Relaxed surfaces of Ba4Sn3O10 (Cmce)

Miller indices refer to the conventional cell with roughly a = 6.1 Å, b = 13.6 Å, c = 14.1 Å. A slab's termination, or an adsorbate's site, needn't be the most stable one. Unless it was free, the lattice is the bulk crystal's, which may come from another functional.

A (010) slab (16 Ba, 40 O and 12 Sn atoms), relaxed in r2SCAN with the first 24 atoms held:
68
Lattice="5.9831 0 0 0 13.8413 0 0 0 30.082" pbc="T T F"
O 1.633 0.523 13.183
O 4.351 0.523 13.183
O 1.496 3.46 13.218
O 4.487 3.46 13.218
O 1.359 6.398 13.183
O 4.624 6.398 13.183
Sn 2.992 2.143 13.501
Sn 0 4.778 13.501
O 2.992 9.188 14.612
O 0 11.574 14.612
Ba 0 8.499 14.849
Ba 2.992 12.263 14.849
Ba 0 1.578 15.233
Ba 2.992 5.343 15.233
O 2.992 2.267 15.47
O 0 4.653 15.47
Sn 2.992 9.064 16.581
Sn 0 11.698 16.581
O 1.633 7.443 16.899
O 4.351 7.443 16.899
O 1.496 10.381 16.864
O 4.487 10.381 16.864
O 1.359 13.319 16.899
O 4.624 13.319 16.899
O 0 9.289 7.934
O 2.992 11.473 7.934
Ba 2.992 8.879 8.22
Ba 0 11.883 8.22
Sn 0 9.001 9.895
Sn 2.992 11.761 9.895
O 1.496 10.381 10.12
O 4.487 10.381 10.12
O 1.417 7.464 10.227
O 4.567 7.464 10.227
O 1.575 13.298 10.227
O 4.408 13.298 10.227
Ba 0 1.951 11.33
O 2.992 2.081 11.322
O 0 4.84 11.322
Ba 2.992 4.97 11.33
Sn 2.992 0.059 11.626
Sn 0 6.862 11.626
O 0 8.903 12.1
Ba 2.992 8.901 12.127
Ba 0 11.861 12.127
O 2.992 11.859 12.1
O 0 1.982 17.982
Ba 2.992 1.981 17.955
Ba 0 4.94 17.955
O 2.992 4.939 17.982
Sn 2.992 6.98 18.456
Sn 0 13.782 18.456
Ba 0 8.871 18.752
O 2.992 9.002 18.76
O 0 11.76 18.76
Ba 2.992 11.891 18.752
O 1.417 0.543 19.855
O 4.567 0.543 19.855
O 1.575 6.377 19.855
O 4.408 6.377 19.855
O 1.496 3.46 19.962
O 4.487 3.46 19.962
Sn 0 2.081 20.187
Sn 2.992 4.84 20.187
Ba 2.992 1.958 21.862
Ba 0 4.962 21.862
O 0 2.368 22.148
O 2.992 4.553 22.148

A (001) slab (8 Ba, 20 O and 6 Sn atoms), relaxed in r2SCAN:
34
Lattice="5.9831 0 0 2.9916 6.7122 0 0 0 29.6413" pbc="T T F"
O 3.71 1.628 8.295
O 6.388 3.498 8.946
Sn 5.496 1.791 8.988
O 3.099 6.569 9.242
Ba 5.958 6.103 9.421
Ba 2.771 3.345 10.164
O 4.892 1.699 10.97
O 1.792 1.237 11.071
Sn 0.167 0.117 11.337
O 7.642 5.387 11.787
O 4.351 5.162 11.852
Ba 5.967 3.188 13.1
Ba 3.046 0.457 13.303
O 6.031 0.428 13.404
O 2.941 2.999 13.545
Sn 2.986 4.981 13.47
O 4.475 5.13 14.836
O 7.466 5.13 14.805
O 5.933 2.999 16.096
O 3.04 0.428 16.237
Sn 5.978 4.981 16.171
Ba 6.038 0.457 16.338
Ba 2.975 3.188 16.542
O 7.342 5.162 17.789
O 4.65 5.387 17.854
Sn 3.159 0.117 18.304
O 4.784 1.237 18.57
O 1.9 1.699 18.671
Ba 5.762 3.345 19.477
Ba 2.966 6.103 20.22
O 6.09 6.569 20.399
Sn 2.504 1.791 20.653
O 3.397 3.498 20.695
O 6.702 1.628 21.347

A (111) slab (24 Ba, 60 O and 18 Sn atoms), relaxed in r2SCAN with the first 50 atoms held:
102
Lattice="7.3487 0 0 2.4357 14.8811 0 0 0 32.21" pbc="T T F"
Sn 7.79 7.155 12.497
O 8.164 11.708 12.552
Ba 5.739 10.098 12.676
Ba 2.89 13.869 12.799
O 6.946 5.24 12.936
O 2.904 0.939 12.983
Ba 5.305 2.529 13.001
O 2.239 6.977 13.288
O 7.587 1.884 13.839
Ba 4.521 6.331 14.126
O 6.922 7.921 14.144
O 2.88 3.62 14.191
Ba 2.023 9.872 14.327
Ba 6.523 13.643 14.451
Sn 2.036 1.705 14.63
O 4.098 12.033 14.575
O 4.527 9.056 15.205
O 6.834 10.613 15.326
O 4.081 1.489 15.525
Ba 8.154 5.367 15.487
O 8.805 13.542 15.505
O 4.122 14.817 15.525
O 5.616 4.145 15.71
Sn 6.572 8.602 16.006
Sn 3.695 3.427 16.105
Sn 4.913 10.867 16.105
Sn 3.254 13.132 16.204
O 1.774 2.708 16.5
Ba 6.585 1.486 16.724
O 3.309 5.364 16.685
O 5.704 6.918 16.685
O 8.37 8.192 16.705
O 2.992 11.122 16.884
O 5.299 12.678 17.005
Sn 5.354 5.148 17.58
O 5.728 9.701 17.635
Ba 3.303 8.091 17.759
Ba 7.803 11.862 17.883
O 4.51 3.233 18.019
Ba 2.869 0.522 18.084
O 2.904 13.813 18.066
O 7.152 4.97 18.371
O 7.587 14.758 18.922
Ba 2.085 4.324 19.209
O 4.486 5.914 19.227
O 0.445 1.613 19.274
Ba 6.936 7.865 19.411
Ba 4.087 11.636 19.534
O 1.663 10.026 19.658
Sn 9.385 14.579 19.713
O 5.495 2.89 8.01
Ba 7.511 4.542 8.158
O 2.476 4.268 8.996
O 5.314 5.632 9.141
Sn 4.329 3.763 9.354
Ba 6.333 0.957 9.496
Ba 4.408 12.358 9.513
O 6.532 14.104 9.538
O 6.993 11.061 10.161
O 9.3 12.574 10.25
O 1.322 0.172 10.459
O 3.974 2.091 10.529
O 6.69 3.513 10.52
Ba 3.283 7.143 10.458
O 8.074 6.2 10.657
O 3.386 10.041 10.687
Sn 8.86 10.601 10.89
Sn 6.127 5.432 11.03
Sn 7.385 12.935 10.988
Sn 3.194 0.331 11.069
O 4.234 4.729 11.413
Ba 1.727 3.664 11.719
O 5.698 7.352 11.723
O 5.47 13.054 11.827
O 8.234 9.03 11.903
O 7.747 14.732 11.908
O 2.079 7.002 20.302
O 8.941 12.705 20.307
O 4.356 8.68 20.383
Ba 5.663 3.189 20.491
O 4.128 14.383 20.487
O 3.157 2.124 20.797
Sn 4.196 6.523 21.141
Sn 1.264 1.421 21.18
Sn 2.441 8.8 21.222
Sn 8.315 11.133 21.32
O 6.44 11.694 21.523
O 6.666 0.653 21.553
O 0.701 3.34 21.69
O 3.417 4.763 21.681
O 6.069 6.681 21.751
Ba 6.543 14.591 21.752
O 7.875 9.16 21.96
O 2.834 10.673 22.049
Ba 1.057 5.897 22.714
O 3.294 7.631 22.672
Ba 5.419 9.377 22.697
Sn 3.061 3.091 22.856
O 2.077 1.221 23.069
O 4.915 2.585 23.214
Ba 7.228 2.311 24.052
O 1.896 3.963 24.2

A (100) slab (32 Ba, 80 O and 24 Sn atoms), relaxed in r2SCAN:
136
Lattice="13.4245 0 0 0 13.8413 0 0 0 27.7663" pbc="T T F"
O 11.708 0.447 8.124
O 1.717 13.395 8.124
O 5.089 6.375 8.258
O 8.336 7.466 8.258
O 5.013 2.961 8.427
O 8.411 10.88 8.427
Sn 0 0 9.103
O 0.25 2.066 9.221
O 9.698 2.635 9.226
O 3.727 11.206 9.226
O 13.175 11.775 9.221
Ba 3.112 1.681 9.426
Sn 11.515 1.993 9.447
Sn 4.876 4.694 9.382
Sn 6.712 6.921 9.395
Sn 8.548 9.148 9.382
Sn 1.91 11.848 9.447
Ba 10.312 12.16 9.426
Ba 7.175 2.233 9.46
Ba 0.553 4.796 9.517
O 7.1 4.872 9.549
O 6.325 8.969 9.549
Ba 12.871 9.045 9.517
Ba 6.249 11.609 9.46
Ba 9.683 5.431 9.55
Ba 3.741 8.41 9.55
O 2.899 4.588 9.77
O 10.525 9.253 9.77
O 11.952 3.533 10.674
O 1.472 10.308 10.674
O 11.97 0.491 10.787
O 11.978 6.392 10.837
O 1.447 7.449 10.837
O 1.455 13.35 10.787
O 5.234 0.612 10.914
O 5.253 6.529 10.898
O 8.171 7.313 10.898
O 8.191 13.229 10.914
O 5.167 3.748 11.235
O 8.258 10.094 11.235
Sn 6.712 0 12.249
O 9.678 4.688 12.242
O 0.432 4.896 12.249
Sn 0 6.921 12.239
O 12.993 8.945 12.249
O 3.746 9.154 12.242
O 7.154 2.013 12.347
Sn 11.645 4.727 12.279
Sn 1.779 9.114 12.279
O 6.271 11.828 12.347
Ba 0.451 1.851 12.373
Sn 4.94 2.184 12.419
Ba 7.16 5.08 12.421
Ba 3.26 5.432 12.357
Ba 10.165 8.409 12.357
Ba 6.265 8.761 12.421
Sn 8.485 11.657 12.419
Ba 12.973 11.991 12.373
Ba 9.871 1.512 12.533
O 2.96 2.117 12.485
O 10.464 11.725 12.485
Ba 3.554 12.33 12.533
O 11.877 3.262 13.63
O 11.946 6.359 13.595
O 1.478 7.482 13.595
O 1.547 10.579 13.63
O 5.246 0.464 13.664
O 8.178 13.377 13.664
O 11.959 0.464 14.102
O 5.165 3.262 14.136
O 8.26 10.579 14.136
O 1.466 13.377 14.102
O 5.234 6.359 14.171
O 8.191 7.482 14.171
Ba 3.159 1.512 15.233
Ba 10.266 12.33 15.233
O 9.672 2.117 15.281
Sn 11.652 2.184 15.348
Ba 0.447 5.08 15.345
Ba 12.977 8.761 15.345
Sn 1.772 11.657 15.348
O 3.752 11.725 15.281
Ba 7.163 1.851 15.393
O 0.441 2.013 15.42
Ba 9.972 5.432 15.409
Ba 3.452 8.409 15.409
O 12.983 11.828 15.42
Ba 6.261 11.991 15.393
Sn 0 0 15.517
O 2.966 4.688 15.524
Sn 4.933 4.727 15.487
O 7.144 4.896 15.517
Sn 6.712 6.921 15.528
O 6.28 8.945 15.517
Sn 8.492 9.114 15.487
O 10.459 9.154 15.524
O 11.879 3.748 16.531
O 1.546 10.094 16.531
O 11.946 0.612 16.852
O 5.266 6.392 16.929
O 11.966 6.529 16.868
O 1.459 7.313 16.868
O 8.159 7.449 16.929
O 1.479 13.229 16.852
O 5.257 0.491 16.98
O 8.167 13.35 16.98
O 5.24 3.533 17.092
O 8.184 10.308 17.092
O 9.611 4.588 17.996
O 3.813 9.253 17.996
Ba 7.265 4.796 18.249
O 0.388 4.872 18.217
Ba 2.971 5.431 18.216
Ba 10.453 8.41 18.216
Ba 6.159 9.045 18.249
O 13.037 8.969 18.217
Ba 9.824 1.681 18.341
Sn 4.803 1.993 18.32
Ba 0.463 2.233 18.307
Ba 12.962 11.609 18.307
Sn 8.622 11.848 18.32
Ba 3.6 12.16 18.341
Sn 11.589 4.694 18.384
Sn 0 6.921 18.372
Sn 1.836 9.148 18.384
O 6.962 2.066 18.545
O 2.985 2.635 18.54
O 10.439 11.206 18.54
O 6.463 11.775 18.545
Sn 6.712 0 18.663
O 11.725 2.961 19.339
O 1.699 10.88 19.339
O 11.801 6.375 19.508
O 1.624 7.466 19.508
O 4.996 0.447 19.642
O 8.429 13.395 19.642
